Relaxed structures: Fm-3m NiSi2(111) on P63/mmc Tb(0001)

1 cell of NiSi2(111) on 1 of Tb(0001), with [01-1] along [11-20]; the film is strained by −4.3% and −4.3% in the plane and +3.9% along its normal. The learned potential PET-MAD placed the film on the substrate, for up to three pairs of terminations. DFT then relaxed up to 6 Å on each side of the interface, with the rest of the substrate held and the rest of the film rigid, and the same atoms of each slab alone.

The interface (4 Ni, 8 Si and 5 Tb atoms), relaxed in r2SCAN+rVV10:
17
Lattice="3.6361 0 0 -1.8181 3.149 0 0 0 38.4" pbc="T T F"
Tb 1.818 1.037 7.007
Tb 0 2.096 9.742
Tb 1.818 1.05 12.601
Tb -0.003 2.104 15.424
Tb 1.816 1.056 18.338
Si -0.003 2.107 20.241
Ni -0.002 0.006 21.03
Si 1.816 1.056 21.838
Si 3.628 0.011 23.337
Ni 1.81 1.06 24.188
Si -0.008 2.109 25.044
Si 1.797 1.067 26.53
Ni -0.022 2.115 27.372
Si 3.615 0.016 28.247
Si -0.024 2.119 29.748
Ni 3.612 0.019 30.554
Si 1.794 1.069 31.382

The slab of P63/mmc Tb(0001) alone (5 Tb atoms), relaxed in r2SCAN+rVV10:
5
Lattice="3.6361 0 0 -1.8181 3.149 0 0 0 25.6" pbc="T T F"
Tb 1.818 1.037 7.212
Tb 0 2.096 9.947
Tb 1.818 1.05 12.805
Tb 0.002 2.098 15.665
Tb 1.825 1.046 18.388

The strained slab of Fm-3m NiSi2(111) alone (4 Ni and 8 Si atoms), relaxed in r2SCAN+rVV10:
12
Lattice="3.6361 0 0 -1.8181 3.149 0 0 0 25.6" pbc="T T F"
Si -0.003 2.105 7.277
Ni -0.003 0.005 8.057
Si 1.815 1.055 8.836
Si 0.001 0.003 10.343
Ni 1.819 1.053 11.208
Si 0 2.103 12.052
Si 1.813 1.056 13.539
Ni -0.006 2.104 14.381
Si 3.631 0.005 15.255
Si -0.008 2.108 16.757
Ni 3.628 0.008 17.562
Si 1.81 1.058 18.391
